Relaxed structures from a DFT study of the gas-phase ligand exchange TiF4 + Zn(C2H5)2 → Ti(C2H5)F3 + Zn(C2H5)F

They can include metastable forms and fragments. Learned potentials proposed many of the starting structures.

The products' complex (4 C, 4 F, 10 H, 1 Ti and 1 Zn atoms, singlet), relaxed in ωB97X-D3(BJ):
20
pbc="F F F"
Ti 1.856 1.087 -0.99
F 3.277 0.073 -1.274
F 0.058 1.777 -0.396
F 2.511 2.711 -1.135
F 1.455 0.067 0.615
Zn -0.398 0.658 1.121
C 0.928 0.539 -2.719
H 1.711 0.405 -3.483
H 0.249 1.352 -3.02
C 0.192 -0.764 -2.408
H 0.868 -1.527 -1.987
H -0.259 -1.201 -3.314
H -0.632 -0.604 -1.692
C -1.721 0.159 2.456
H -1.748 0.965 3.209
H -2.712 0.17 1.971
C -1.46 -1.196 3.127
H -2.229 -1.427 3.884
H -1.464 -2.024 2.398
H -0.484 -1.221 3.636
